Relaxed structures from a DFT study of these cases:
- the reaction Sc* + 3 F* + HCOOH(g) → Sc vacancy + ScF2(HCOO)(g) + HF(g) at a top Sc atom (originally bonded to 5 F) on ScF3(100) at its fivefold site
- the etch reaction ScF3(s) + HCOOH(g) → ScF2(HCOO)(g) + HF(g) of bulk ScF3 (Pm-3m)
- a top Sc atom (originally bonded to 5 F) carrying 1 HCOO (the surface has 1 F fewer) on ScF3(100) at its fivefold site
- the reaction Sc* + 3 F* → Sc vacancy + ScF3(g) at a top Sc atom (originally bonded to 5 F) on ScF3(100) at its fivefold site
- the reaction Sc* + F* + HCOOH(g) → Sc(HCOO)* + HF(g) at a top Sc atom (originally bonded to 5 F) on ScF3(100) at its fivefold site
- the reaction Sc(HCOO)* + 2 F* → Sc vacancy + ScF2(HCOO)(g) at a top Sc atom (originally bonded to 5 F) on ScF3(100) at its fivefold site

They can include metastable forms and reference structures, such as a clean host or a free molecule. Learned potentials proposed many of the starting structures, and made any amorphous part.

A slab (90 F and 30 Sc atoms), relaxed in r2SCAN+rVV10 with the first 35 atoms held:
120
Lattice="12.7155 0 0 0 12.7155 0 0 0 32.5" pbc="T T F"
F 8.837 1.39 6.002
F 1.21 3.934 6.002
F 6.298 6.477 6
F 11.379 9.02 6.001
F 3.749 11.561 6.002
Sc 8.912 1.263 7.825
Sc 1.282 3.806 7.824
Sc 6.368 6.349 7.822
Sc 11.455 8.892 7.823
Sc 3.825 11.435 7.824
F 10.866 0.598 7.906
F 0.639 1.844 7.917
F 3.237 3.141 7.907
F 5.725 4.387 7.915
F 8.323 5.684 7.906
F 10.812 6.931 7.918
F 0.694 8.227 7.903
F 3.183 9.474 7.919
F 5.78 10.771 7.904
F 8.268 12.017 7.918
F 4.487 0.663 8.087
F 6.963 1.904 8.101
F 9.573 3.205 8.089
F 12.049 4.447 8.099
F 1.943 5.748 8.091
F 4.419 6.989 8.096
F 7.029 8.292 8.088
F 9.506 9.533 8.1
F 12.117 10.835 8.087
F 1.877 12.076 8.102
Sc 0.005 0.001 8.293
Sc 5.091 2.544 8.293
Sc 10.177 5.087 8.293
Sc 2.548 7.63 8.292
Sc 7.634 10.173 8.293
F 8.98 1.148 9.974
F 1.35 3.69 9.974
F 6.435 6.236 9.973
F 11.523 8.777 9.973
F 3.895 11.322 9.974
F 12.637 0.137 10.208
F 5.009 2.681 10.208
F 10.094 5.225 10.208
F 2.465 7.765 10.207
F 7.55 10.31 10.207
Sc 8.913 1.264 11.928
Sc 1.283 3.807 11.927
Sc 6.369 6.35 11.927
Sc 11.455 8.893 11.927
Sc 3.826 11.437 11.927
F 4.482 0.63 12.001
F 7.003 1.922 11.98
F 9.57 3.173 11.999
F 12.089 4.465 11.979
F 1.939 5.716 12.001
F 4.459 7.008 11.981
F 7.025 8.259 11.999
F 9.546 9.552 11.98
F 12.112 10.802 11.998
F 1.917 12.095 11.979
F 10.805 0.614 12.219
F 0.631 1.913 12.199
F 3.176 3.156 12.218
F 5.716 4.457 12.201
F 8.262 5.7 12.218
F 10.802 7.001 12.201
F 0.633 8.243 12.217
F 3.173 9.543 12.198
F 5.719 10.787 12.219
F 8.26 12.087 12.201
Sc 5.098 2.536 12.271
Sc 10.184 5.079 12.271
Sc 2.555 7.622 12.271
Sc 7.641 10.165 12.271
Sc 0.012 12.708 12.271
F 8.821 1.414 13.991
F 1.189 3.954 13.99
F 6.28 6.499 13.99
F 11.365 9.042 13.99
F 3.732 11.584 13.991
F 5.174 2.419 14.224
F 10.26 4.96 14.224
F 2.63 7.509 14.225
F 7.717 10.048 14.224
F 0.088 12.589 14.224
Sc 8.911 1.275 15.905
Sc 1.282 3.817 15.905
Sc 6.369 6.36 15.905
Sc 11.454 8.903 15.905
Sc 3.824 11.446 15.906
F 10.783 0.631 16.081
F 0.679 1.935 16.109
F 3.154 3.174 16.081
F 5.767 4.478 16.112
F 8.24 5.716 16.078
F 10.852 7.021 16.105
F 0.61 8.261 16.088
F 3.222 9.564 16.116
F 5.697 10.804 16.081
F 8.308 12.108 16.11
F 4.463 0.572 16.281
F 7.059 1.874 16.303
F 9.55 3.115 16.283
F 12.146 4.418 16.303
F 1.922 5.658 16.277
F 4.516 6.96 16.299
F 7.009 8.201 16.282
F 9.602 9.502 16.302
F 12.092 10.745 16.281
F 1.973 12.046 16.303
Sc 5.102 2.535 16.373
Sc 10.188 5.079 16.372
Sc 2.559 7.621 16.374
Sc 7.645 10.165 16.372
Sc 0.015 12.708 16.373
F 12.636 0.123 18.192
F 5.005 2.666 18.193
F 10.09 5.216 18.192
F 2.466 7.742 18.195
F 7.547 10.295 18.192

A slab (1 C, 89 F, 1 H, 2 O and 30 Sc atoms), relaxed in r2SCAN+rVV10 with the first 35 atoms held:
123
Lattice="12.7155 0 0 0 12.7155 0 0 0 32.5" pbc="T T F"
F 8.837 1.39 6.002
F 1.21 3.934 6.002
F 6.298 6.477 6
F 11.379 9.02 6.001
F 3.749 11.561 6.002
Sc 8.912 1.263 7.825
Sc 1.282 3.806 7.824
Sc 6.368 6.349 7.822
Sc 11.455 8.892 7.823
Sc 3.825 11.435 7.824
F 10.866 0.598 7.906
F 0.639 1.844 7.917
F 3.237 3.141 7.907
F 5.725 4.387 7.915
F 8.323 5.684 7.906
F 10.812 6.931 7.918
F 0.694 8.227 7.903
F 3.183 9.474 7.919
F 5.78 10.771 7.904
F 8.268 12.017 7.918
F 4.487 0.663 8.087
F 6.963 1.904 8.101
F 9.573 3.205 8.089
F 12.049 4.447 8.099
F 1.943 5.748 8.091
F 4.419 6.989 8.096
F 7.029 8.292 8.088
F 9.506 9.533 8.1
F 12.117 10.835 8.087
F 1.877 12.076 8.102
Sc 0.005 0.001 8.293
Sc 5.091 2.544 8.293
Sc 10.177 5.087 8.293
Sc 2.548 7.63 8.292
Sc 7.634 10.173 8.293
F 8.998 1.155 10.001
F 1.353 3.692 9.974
F 6.424 6.224 9.972
F 11.531 8.801 9.97
F 3.922 11.313 9.975
F 12.598 0.155 10.202
F 4.989 2.687 10.206
F 10.099 5.217 10.205
F 2.472 7.764 10.209
F 7.534 10.317 10.206
F 6.989 1.905 11.936
Sc 1.291 3.808 11.925
Sc 6.372 6.35 11.925
Sc 11.45 8.894 11.922
Sc 3.821 11.442 11.925
F 1.906 12.076 11.864
F 4.458 0.636 12.018
Sc 8.913 1.262 11.983
F 9.57 3.181 12.031
F 12.095 4.449 11.984
F 1.922 5.724 12.017
F 4.452 6.988 12.005
F 6.997 8.265 11.951
F 9.536 9.531 11.984
F 12.093 10.81 12.023
F 0.656 1.905 12.2
F 3.186 3.177 12.217
F 5.737 4.455 12.212
F 8.272 5.719 12.21
F 10.826 6.998 12.152
F 0.637 8.268 12.21
F 3.19 9.541 12.206
F 8.282 12.061 12.204
Sc 0.021 12.709 12.232
F 10.83 0.621 12.271
Sc 5.109 2.536 12.268
Sc 10.19 5.079 12.265
Sc 2.553 7.627 12.27
Sc 7.631 10.161 12.265
F 5.711 10.81 12.259
F 8.728 1.416 13.99
F 1.203 3.924 13.996
F 6.312 6.527 13.992
F 11.358 9.005 13.997
F 3.612 11.614 13.997
F 5.166 2.433 14.223
F 10.314 5.088 14.216
F 2.599 7.531 14.229
F 7.667 9.939 14.209
F 0.351 12.515 14.182
F 10.887 0.606 15.455
Sc 1.311 3.82 15.906
Sc 6.376 6.377 15.906
Sc 11.426 8.897 15.91
Sc 3.759 11.481 15.909
F 8.31 12.051 15.912
Sc 8.981 1.232 15.97
F 9.598 3.143 16.067
F 3.173 3.178 16.1
F 5.777 4.496 16.124
F 8.254 5.755 16.108
F 0.594 8.29 16.123
F 3.158 9.599 16.119
F 5.628 10.818 16.07
Sc 12.66 0.012 16.175
F 0.689 1.917 16.169
F 10.861 7.029 16.209
F 4.417 0.593 16.273
F 7.083 1.859 16.287
F 12.175 4.411 16.301
F 1.923 5.668 16.273
F 4.505 6.976 16.265
F 6.975 8.217 16.347
F 9.58 9.505 16.296
Sc 7.607 10.193 16.335
F 12.073 10.772 16.276
Sc 5.158 2.533 16.366
Sc 10.195 5.057 16.354
Sc 2.551 7.637 16.366
F 1.898 12.077 16.454
O 9.694 0.945 17.911
O 11.846 0.332 18.026
F 5.022 2.655 18.188
F 10.11 5.028 18.186
F 2.492 7.751 18.194
F 7.578 10.42 18.154
C 10.738 0.669 18.537
H 10.699 0.722 19.632

A slab (1 C, 89 F, 1 H, 2 O and 30 Sc atoms), relaxed in r2SCAN+rVV10 with the first 35 atoms held:
123
Lattice="12.7155 0 0 0 12.7155 0 0 0 32.5" pbc="T T F"
F 8.837 1.39 6.002
F 1.21 3.934 6.002
F 6.298 6.477 6
F 11.379 9.02 6.001
F 3.749 11.561 6.002
Sc 8.912 1.263 7.825
Sc 1.282 3.806 7.824
Sc 6.368 6.349 7.822
Sc 11.455 8.892 7.823
Sc 3.825 11.435 7.824
F 10.866 0.598 7.906
F 0.639 1.844 7.917
F 3.237 3.141 7.907
F 5.725 4.387 7.915
F 8.323 5.684 7.906
F 10.812 6.931 7.918
F 0.694 8.227 7.903
F 3.183 9.474 7.919
F 5.78 10.771 7.904
F 8.268 12.017 7.918
F 4.487 0.663 8.087
F 6.963 1.904 8.101
F 9.573 3.205 8.089
F 12.049 4.447 8.099
F 1.943 5.748 8.091
F 4.419 6.989 8.096
F 7.029 8.292 8.088
F 9.506 9.533 8.1
F 12.117 10.835 8.087
F 1.877 12.076 8.102
Sc 0.005 0.001 8.293
Sc 5.091 2.544 8.293
Sc 10.177 5.087 8.293
Sc 2.548 7.63 8.292
Sc 7.634 10.173 8.293
F 8.996 1.164 10.02
F 1.34 3.692 9.976
F 6.421 6.241 9.977
F 11.558 8.786 9.972
F 3.897 11.331 9.983
F 12.572 0.165 10.198
F 5.015 2.68 10.207
F 10.097 5.197 10.211
F 2.448 7.767 10.208
F 7.539 10.331 10.192
F 9.536 9.574 11.837
F 1.911 12.124 11.804
Sc 1.291 3.813 11.929
Sc 6.358 6.355 11.93
Sc 11.434 8.907 11.922
F 4.512 0.629 12.04
Sc 8.925 1.263 12.004
F 7.021 1.954 11.985
F 12.101 4.49 12.015
F 1.941 5.72 11.996
F 4.451 7.026 12.01
F 7.019 8.261 11.983
F 12.118 10.805 12.028
Sc 3.813 11.448 11.957
F 9.6 3.174 12.087
F 5.712 10.761 12.126
F 0.618 1.925 12.211
F 3.178 3.146 12.202
F 5.695 4.476 12.201
F 8.25 5.693 12.209
F 10.78 7.02 12.158
F 3.15 9.549 12.205
Sc 7.633 10.169 12.213
F 8.237 12.077 12.218
Sc 0.034 12.711 12.223
F 10.828 0.59 12.27
Sc 5.113 2.538 12.268
Sc 10.184 5.091 12.272
Sc 2.535 7.636 12.265
F 0.603 8.246 12.254
F 8.802 1.324 14.038
F 1.248 3.939 14.002
F 6.303 6.529 14.011
F 11.203 9.069 14.003
F 3.524 11.635 13.99
F 8.037 9.859 14.144
F 5.213 2.487 14.221
F 10.277 5.127 14.23
F 2.572 7.5 14.221
F 0.399 12.495 14.163
F 5.801 10.803 14.796
F 10.991 0.569 15.507
Sc 1.355 3.829 15.911
Sc 6.339 6.39 15.924
Sc 11.29 8.975 15.92
Sc 4.102 11.372 15.868
Sc 9.101 1.222 16.014
F 3.331 9.538 16.045
Sc 7.35 10.272 15.996
F 9.665 3.143 16.095
F 3.224 3.184 16.11
F 5.803 4.506 16.149
F 0.498 8.339 16.053
F 8.23 12.057 16.099
F 4.63 0.546 16.169
F 0.764 1.914 16.158
F 8.235 5.806 16.163
F 10.78 7.092 16.23
Sc 0.141 12.681 16.163
F 7.194 1.901 16.299
F 12.196 4.435 16.278
F 1.928 5.686 16.292
F 4.47 6.965 16.302
Sc 2.485 7.684 16.335
F 6.901 8.309 16.309
F 12.065 10.789 16.299
Sc 5.231 2.51 16.351
Sc 10.206 5.088 16.356
F 9.42 9.598 16.414
F 2.092 12.017 16.373
F 5.736 10.805 17.148
O 9.864 0.909 17.937
O 12.033 0.326 18.023
F 5.066 2.593 18.176
F 10.137 5.076 18.19
F 2.362 7.84 18.157
C 10.933 0.66 18.541
H 10.913 0.735 19.637

A slab (87 F and 29 Sc atoms), relaxed in r2SCAN+rVV10 with the first 35 atoms held:
116
Lattice="12.7155 0 0 0 12.7155 0 0 0 32.5" pbc="T T F"
F 8.837 1.39 6.002
F 1.21 3.934 6.002
F 6.298 6.477 6
F 11.379 9.02 6.001
F 3.749 11.561 6.002
Sc 8.912 1.263 7.825
Sc 1.282 3.806 7.824
Sc 6.368 6.349 7.822
Sc 11.455 8.892 7.823
Sc 3.825 11.435 7.824
F 10.866 0.598 7.906
F 0.639 1.844 7.917
F 3.237 3.141 7.907
F 5.725 4.387 7.915
F 8.323 5.684 7.906
F 10.812 6.931 7.918
F 0.694 8.227 7.903
F 3.183 9.474 7.919
F 5.78 10.771 7.904
F 8.268 12.017 7.918
F 4.487 0.663 8.087
F 6.963 1.904 8.101
F 9.573 3.205 8.089
F 12.049 4.447 8.099
F 1.943 5.748 8.091
F 4.419 6.989 8.096
F 7.029 8.292 8.088
F 9.506 9.533 8.1
F 12.117 10.835 8.087
F 1.877 12.076 8.102
Sc 0.005 0.001 8.293
Sc 5.091 2.544 8.293
Sc 10.177 5.087 8.293
Sc 2.548 7.63 8.292
Sc 7.634 10.173 8.293
F 8.975 1.107 9.951
F 1.367 3.676 9.978
F 6.442 6.245 9.99
F 11.514 8.777 9.987
F 3.862 11.331 10
F 0.003 0.084 10.219
F 4.934 2.711 10.194
F 10.066 5.404 10.177
F 2.479 7.79 10.208
F 7.542 10.283 10.219
F 9.464 3.241 11.732
F 6.893 1.784 11.799
F 12.043 4.364 11.786
Sc 1.277 3.804 11.94
Sc 11.45 8.854 11.934
Sc 3.804 11.443 11.948
F 4.319 0.668 12.003
Sc 8.871 1.288 12.004
F 1.861 5.749 11.996
Sc 6.385 6.338 11.954
F 4.441 6.915 11.997
F 6.93 8.288 12.026
F 9.511 9.437 12.041
F 10.842 0.678 12.127
F 12.021 10.796 12.077
F 1.858 11.975 12.118
F 0.725 1.864 12.246
Sc 5.102 2.529 12.218
F 3.218 3.286 12.191
F 5.854 4.399 12.198
Sc 10.183 5.026 12.168
F 8.314 5.793 12.243
F 0.663 8.316 12.223
F 3.251 9.523 12.217
F 8.337 12.016 12.233
F 10.906 6.935 12.258
Sc 2.568 7.613 12.258
Sc 7.631 10.171 12.26
F 5.724 10.869 12.265
Sc 12.683 12.709 12.251
F 8.825 1.622 13.85
F 0.871 4.099 13.93
F 6.324 6.478 14.011
F 11.355 8.916 14.024
F 10.278 4.736 14.149
F 3.732 11.616 14.068
F 5.39 2.171 14.179
F 2.682 7.593 14.222
F 7.656 9.969 14.271
F 12.615 12.611 14.277
F 2.788 2.654 14.784
F 4.676 4.601 14.877
Sc 1.324 3.737 15.808
F 8.137 5.352 15.845
Sc 6.112 5.75 15.815
Sc 4.467 2.801 15.857
Sc 11.452 8.815 15.916
Sc 3.914 11.47 15.955
F 1.886 5.646 16.087
F 0.581 8.151 16.07
F 3.245 9.596 16.147
F 5.728 10.68 16.087
F 0.641 1.85 16.167
F 12.126 4.348 16.214
Sc 10.172 5.01 16.153
F 9.523 9.314 16.19
F 12.157 10.644 16.218
F 4.41 0.719 16.312
F 10.768 6.933 16.323
Sc 2.585 7.563 16.329
Sc 7.478 9.538 16.268
Sc 0.144 12.613 16.276
F 4.486 6.779 16.401
F 6.917 7.662 16.398
F 2.05 12.02 16.557
F 5.879 3.938 16.829
F 2.956 3.392 17.07
F 11.735 0.184 17.676
F 9.787 4.149 17.71
F 7.638 10.227 17.95
F 2.401 7.739 18.147

A slab (87 F and 29 Sc atoms), relaxed in r2SCAN+rVV10 with the first 35 atoms held:
116
Lattice="12.7155 0 0 0 12.7155 0 0 0 32.5" pbc="T T F"
F 8.837 1.39 6.002
F 1.21 3.934 6.002
F 6.298 6.477 6
F 11.379 9.02 6.001
F 3.749 11.561 6.002
Sc 8.912 1.263 7.825
Sc 1.282 3.806 7.824
Sc 6.368 6.349 7.822
Sc 11.455 8.892 7.823
Sc 3.825 11.435 7.824
F 10.866 0.598 7.906
F 0.639 1.844 7.917
F 3.237 3.141 7.907
F 5.725 4.387 7.915
F 8.323 5.684 7.906
F 10.812 6.931 7.918
F 0.694 8.227 7.903
F 3.183 9.474 7.919
F 5.78 10.771 7.904
F 8.268 12.017 7.918
F 4.487 0.663 8.087
F 6.963 1.904 8.101
F 9.573 3.205 8.089
F 12.049 4.447 8.099
F 1.943 5.748 8.091
F 4.419 6.989 8.096
F 7.029 8.292 8.088
F 9.506 9.533 8.1
F 12.117 10.835 8.087
F 1.877 12.076 8.102
Sc 0.005 0.001 8.293
Sc 5.091 2.544 8.293
Sc 10.177 5.087 8.293
Sc 2.548 7.63 8.292
Sc 7.634 10.173 8.293
F 9.083 1.218 9.947
F 1.346 3.705 9.978
F 6.415 6.16 9.962
F 11.543 8.785 9.978
F 3.86 11.356 9.98
F 12.564 0.118 10.225
F 5.095 2.665 10.204
F 9.99 5.14 10.204
F 2.448 7.782 10.208
F 7.614 10.344 10.207
F 6.788 8.342 11.66
Sc 8.923 1.21 11.838
F 12.003 4.36 11.819
F 4.397 0.705 11.945
Sc 1.266 3.835 11.945
Sc 6.361 6.401 11.92
Sc 11.436 8.885 11.926
F 9.535 9.515 11.928
Sc 3.856 11.465 11.945
F 7.037 1.81 12.037
F 1.822 5.776 12.026
F 4.396 6.902 11.994
F 1.882 12.035 12.009
F 8.412 12.052 12.048
F 5.862 4.415 12.143
F 12.025 10.828 12.096
F 5.776 10.912 12.134
F 0.695 1.89 12.186
Sc 5.108 2.571 12.239
F 9.455 3.129 12.206
F 3.221 3.29 12.155
Sc 10.161 5.055 12.227
F 8.301 5.814 12.204
F 10.883 6.938 12.168
F 0.638 8.344 12.236
F 3.243 9.553 12.189
Sc 0.019 -0.001 12.275
Sc 2.552 7.654 12.272
Sc 7.631 10.105 12.34
F 10.801 0.708 12.385
F 0.848 4.053 13.928
F 7.85 8.674 13.87
F 6.258 6.41 13.965
F 11.227 8.92 14.012
F 3.792 11.708 13.996
F 5.441 2.218 14.169
F 10.254 4.887 14.214
F 2.586 7.652 14.234
F 7.66 11.029 14.242
F 0.115 12.603 14.265
F 5.39 9.764 14.735
F 2.768 2.612 14.788
F 4.617 4.568 14.886
Sc 7.247 9.537 15.554
Sc 1.297 3.728 15.818
Sc 6.028 5.774 15.806
Sc 4.316 11.209 15.815
Sc 4.452 2.725 15.869
F 8.095 5.386 15.887
Sc 11.288 8.975 15.914
F 1.807 5.654 16.041
F 0.441 8.306 16.077
F 12.024 10.805 16.138
F 4.597 0.658 16.193
F 0.593 1.835 16.158
F 12.078 4.392 16.211
Sc 10.142 5.157 16.225
F 9.309 9.492 16.159
Sc 2.483 7.588 16.347
F 6.803 7.718 16.292
F 3.33 9.521 16.31
F 2.377 11.919 16.334
Sc 0.512 12.53 16.302
F 4.373 6.742 16.409
F 10.662 7.095 16.418
F 6.119 10.877 16.736
F 5.858 3.916 16.802
F 2.924 3.37 17.063
F 9.777 4.223 17.745
F 12.652 12.63 18.031
F 2.195 7.606 18.156

A slab (87 F and 29 Sc atoms), relaxed in r2SCAN+rVV10 with the first 35 atoms held:
116
Lattice="12.7155 0 0 0 12.7155 0 0 0 32.5" pbc="T T F"
F 8.837 1.39 6.002
F 1.21 3.934 6.002
F 6.298 6.477 6
F 11.379 9.02 6.001
F 3.749 11.561 6.002
Sc 8.912 1.263 7.825
Sc 1.282 3.806 7.824
Sc 6.368 6.349 7.822
Sc 11.455 8.892 7.823
Sc 3.825 11.435 7.824
F 10.866 0.598 7.906
F 0.639 1.844 7.917
F 3.237 3.141 7.907
F 5.725 4.387 7.915
F 8.323 5.684 7.906
F 10.812 6.931 7.918
F 0.694 8.227 7.903
F 3.183 9.474 7.919
F 5.78 10.771 7.904
F 8.268 12.017 7.918
F 4.487 0.663 8.087
F 6.963 1.904 8.101
F 9.573 3.205 8.089
F 12.049 4.447 8.099
F 1.943 5.748 8.091
F 4.419 6.989 8.096
F 7.029 8.292 8.088
F 9.506 9.533 8.1
F 12.117 10.835 8.087
F 1.877 12.076 8.102
Sc 0.005 0.001 8.293
Sc 5.091 2.544 8.293
Sc 10.177 5.087 8.293
Sc 2.548 7.63 8.292
Sc 7.634 10.173 8.293
F 8.959 1.122 9.95
F 1.37 3.678 10
F 6.442 6.252 10.011
F 11.509 8.791 9.981
F 3.853 11.333 9.998
F 0.047 0.193 10.206
F 4.927 2.714 10.196
F 10.02 5.369 10.172
F 2.51 7.75 10.214
F 7.533 10.24 10.22
F 6.882 1.776 11.825
F 9.434 3.26 11.763
F 12.032 4.343 11.764
Sc 11.461 8.89 11.943
F 12.016 10.847 11.856
Sc 3.797 11.437 11.946
F 4.301 0.669 12.009
Sc 8.872 1.293 12.005
Sc 1.263 3.795 11.961
Sc 6.397 6.33 11.973
F 10.851 0.722 12.111
F 1.842 5.739 12.055
F 4.454 6.889 12.056
F 10.966 6.937 12.128
F 6.902 8.284 12.098
F 9.493 9.407 12.079
F 1.853 11.967 12.121
Sc 5.091 2.525 12.215
F 3.212 3.298 12.209
F 5.862 4.39 12.209
Sc 10.194 5.046 12.156
F 0.682 8.328 12.22
F 3.272 9.508 12.212
F 5.723 10.89 12.238
F 8.354 12.008 12.19
Sc 12.676 12.71 12.224
F 0.748 1.859 12.3
F 8.338 5.833 12.255
Sc 2.57 7.605 12.263
Sc 7.628 10.174 12.259
F 8.805 1.538 13.861
F 0.732 4.085 13.962
F 11.503 9.308 13.965
F 10.221 4.612 14.136
F 6.435 6.361 14.072
F 3.715 11.598 14.068
F 5.317 2.195 14.196
F 2.719 7.556 14.224
F 12.551 12.52 14.247
F 7.561 10.044 14.275
F 10.64 7.058 14.717
F 2.705 2.711 14.778
F 4.638 4.627 14.926
Sc 1.207 3.693 15.82
Sc 11.364 8.692 15.819
Sc 4.382 2.814 15.861
Sc 10.298 5.537 15.894
Sc 6.079 5.756 15.881
F 0.532 8.061 15.935
Sc 3.822 11.456 15.959
F 0.519 1.811 16.126
F 8.303 5.41 16.134
F 1.811 5.592 16.087
F 9.426 9.217 16.075
F 3.151 9.58 16.144
F 5.631 10.662 16.14
Sc 7.425 9.555 16.247
Sc 0.008 12.512 16.243
F 4.311 0.728 16.302
F 11.952 4.449 16.298
Sc 2.503 7.531 16.307
F 12.07 10.548 16.304
F 4.443 6.75 16.429
F 6.857 7.664 16.416
F 1.949 12.01 16.535
F 5.866 3.925 16.839
F 2.853 3.351 17.084
F 10.862 7.057 17.096
F 11.558 0.222 17.578
F 7.664 10.303 17.894
F 2.322 7.699 18.126

A slab (87 F and 29 Sc atoms), relaxed in r2SCAN+rVV10 with the first 35 atoms held:
116
Lattice="12.7155 0 0 0 12.7155 0 0 0 32.5" pbc="T T F"
F 8.837 1.39 6.002
F 1.21 3.934 6.002
F 6.298 6.477 6
F 11.379 9.02 6.001
F 3.749 11.561 6.002
Sc 8.912 1.263 7.825
Sc 1.282 3.806 7.824
Sc 6.368 6.349 7.822
Sc 11.455 8.892 7.823
Sc 3.825 11.435 7.824
F 10.866 0.598 7.906
F 0.639 1.844 7.917
F 3.237 3.141 7.907
F 5.725 4.387 7.915
F 8.323 5.684 7.906
F 10.812 6.931 7.918
F 0.694 8.227 7.903
F 3.183 9.474 7.919
F 5.78 10.771 7.904
F 8.268 12.017 7.918
F 4.487 0.663 8.087
F 6.963 1.904 8.101
F 9.573 3.205 8.089
F 12.049 4.447 8.099
F 1.943 5.748 8.091
F 4.419 6.989 8.096
F 7.029 8.292 8.088
F 9.506 9.533 8.1
F 12.117 10.835 8.087
F 1.877 12.076 8.102
Sc 0.005 0.001 8.293
Sc 5.091 2.544 8.293
Sc 10.177 5.087 8.293
Sc 2.548 7.63 8.292
Sc 7.634 10.173 8.293
F 8.92 0.903 9.935
F 1.366 3.676 9.979
F 6.439 6.313 9.989
F 11.505 8.783 9.988
F 3.874 11.36 10.003
F 12.644 0.065 10.223
F 5.028 2.668 10.207
F 10.134 5.511 10.162
F 2.479 7.779 10.209
F 7.581 10.384 10.224
F 9.541 3.214 10.834
Sc 8.98 1.508 11.8
F 11.999 4.239 11.802
Sc 1.252 3.777 11.943
Sc 11.407 8.731 11.939
F 4.425 0.68 12.027
F 7.022 1.974 11.953
F 1.896 5.72 12.024
Sc 6.41 6.423 11.951
F 4.472 7.015 12.002
Sc 3.819 11.466 11.951
Sc 10.076 4.755 12.104
F 7.039 8.368 12.057
F 9.545 9.562 12.06
F 12.05 10.738 12.123
F 1.874 12.022 12.101
F 10.813 0.706 12.197
F 0.711 1.824 12.226
Sc 5.112 2.589 12.24
F 3.202 3.227 12.168
F 5.737 4.496 12.173
F 8.245 5.605 12.179
F 10.794 6.864 12.174
F 0.639 8.244 12.222
F 3.218 9.555 12.198
Sc 2.563 7.617 12.256
Sc 7.69 10.32 12.261
F 5.742 10.892 12.262
F 8.32 12.245 12.339
Sc 12.669 12.652 12.251
F 9.413 2.959 13.168
F 0.87 4.061 13.934
F 6.375 6.527 14.008
F 11.341 8.8 14.035
F 10.43 5.099 14.103
F 3.734 11.643 14.067
F 5.442 2.23 14.199
F 2.712 7.635 14.217
F 7.704 10.12 14.274
F 12.605 12.625 14.279
F 2.844 2.71 14.789
F 4.722 4.653 14.89
Sc 1.357 3.765 15.814
Sc 6.156 5.817 15.818
Sc 4.506 2.859 15.878
F 8.182 5.47 15.871
Sc 11.474 8.802 15.927
Sc 3.933 11.511 15.955
Sc 10.226 5.045 16.056
F 1.97 5.664 16.052
F 0.615 8.158 16.059
F 5.751 10.736 16.076
F 0.666 1.87 16.161
F 12.208 4.456 16.244
F 9.549 9.343 16.165
F 3.274 9.635 16.157
Sc 7.516 9.611 16.247
F 12.184 10.647 16.192
F 4.443 0.762 16.306
Sc 2.618 7.594 16.321
Sc 0.164 12.626 16.273
F 4.526 6.83 16.408
F 6.93 7.747 16.395
F 10.797 6.968 16.493
F 2.073 12.054 16.564
F 5.93 3.998 16.836
F 2.986 3.415 17.09
F 9.765 3.662 17.16
F 11.746 0.179 17.669
F 7.694 10.347 17.908
F 2.418 7.747 18.141

A slab (87 F and 29 Sc atoms), relaxed in r2SCAN+rVV10 with the first 35 atoms held:
116
Lattice="12.7155 0 0 0 12.7155 0 0 0 32.5" pbc="T T F"
F 8.837 1.39 6.002
F 1.21 3.934 6.002
F 6.298 6.477 6
F 11.379 9.02 6.001
F 3.749 11.561 6.002
Sc 8.912 1.263 7.825
Sc 1.282 3.806 7.824
Sc 6.368 6.349 7.822
Sc 11.455 8.892 7.823
Sc 3.825 11.435 7.824
F 10.866 0.598 7.906
F 0.639 1.844 7.917
F 3.237 3.141 7.907
F 5.725 4.387 7.915
F 8.323 5.684 7.906
F 10.812 6.931 7.918
F 0.694 8.227 7.903
F 3.183 9.474 7.919
F 5.78 10.771 7.904
F 8.268 12.017 7.918
F 4.487 0.663 8.087
F 6.963 1.904 8.101
F 9.573 3.205 8.089
F 12.049 4.447 8.099
F 1.943 5.748 8.091
F 4.419 6.989 8.096
F 7.029 8.292 8.088
F 9.506 9.533 8.1
F 12.117 10.835 8.087
F 1.877 12.076 8.102
Sc 0.005 0.001 8.293
Sc 5.091 2.544 8.293
Sc 10.177 5.087 8.293
Sc 2.548 7.63 8.292
Sc 7.634 10.173 8.293
F 8.969 1.154 9.949
F 1.349 3.695 9.98
F 6.453 6.248 9.993
F 11.503 8.764 9.99
F 3.889 11.351 9.988
F 0.021 0.097 10.205
F 4.98 2.689 10.211
F 10.038 5.362 10.193
F 2.475 7.741 10.209
F 7.532 10.236 10.212
F 12.098 4.546 11.806
F 6.976 2.001 11.873
F 9.634 3.2 11.856
Sc 6.394 6.355 11.942
Sc 11.468 8.869 11.937
Sc 3.817 11.44 11.936
Sc 8.891 1.29 12.01
Sc 1.28 3.804 11.951
F 2.03 5.691 12.042
F 4.509 7.074 12.006
F 12.177 10.755 12.026
F 10.809 0.525 12.068
F 4.511 0.609 12.092
F 7.093 8.255 12.053
F 3.124 9.556 12.148
F 9.571 9.576 12.067
F 1.922 12.127 12.079
F 8.18 12.076 12.098
F 0.586 1.908 12.224
F 3.151 3.071 12.163
Sc 10.202 5.053 12.2
F 0.63 8.172 12.214
Sc 7.646 10.193 12.239
Sc 12.693 12.71 12.225
Sc 5.11 2.547 12.28
F 5.661 4.503 12.268
F 8.265 5.662 12.274
F 10.768 7.007 12.286
Sc 2.577 7.612 12.265
F 5.692 10.723 12.262
F 8.903 1.408 13.877
F 0.881 4.036 13.934
F 6.358 6.609 14.027
F 11.456 8.992 14.035
F 3.684 11.477 14.026
F 5.429 2.349 14.237
F 10.331 4.842 14.205
F 2.691 7.597 14.228
F 12.617 12.556 14.234
F 7.746 10.204 14.262
F 3.257 3.639 14.811
F 0.966 1.853 15.797
Sc 1.531 3.828 15.807
Sc 6.465 6.328 15.91
Sc 11.567 8.96 15.934
Sc 3.89 11.472 15.92
F 4.162 0.705 16.007
F 5.696 4.551 16.049
F 8.408 5.843 15.977
Sc 4.656 2.723 16.124
F 0.709 8.332 16.099
F 3.327 9.592 16.142
F 5.773 10.863 16.138
Sc 0.23 0.023 16.208
Sc 10.41 5.156 16.199
F 2.005 5.729 16.229
F 9.635 9.448 16.184
F 12.302 4.436 16.266
F 4.642 7.039 16.306
Sc 7.675 10.055 16.278
F 12.166 10.8 16.313
F 10.993 7.078 16.423
Sc 2.667 7.639 16.36
F 7.064 8.181 16.563
F 2.033 11.939 16.591
F 2.919 3.157 17.158
F 11.851 0.594 17.538
F 5.758 2.313 17.532
F 9.859 4.249 17.67
F 8.029 11.063 17.746
F 2.557 7.799 18.186
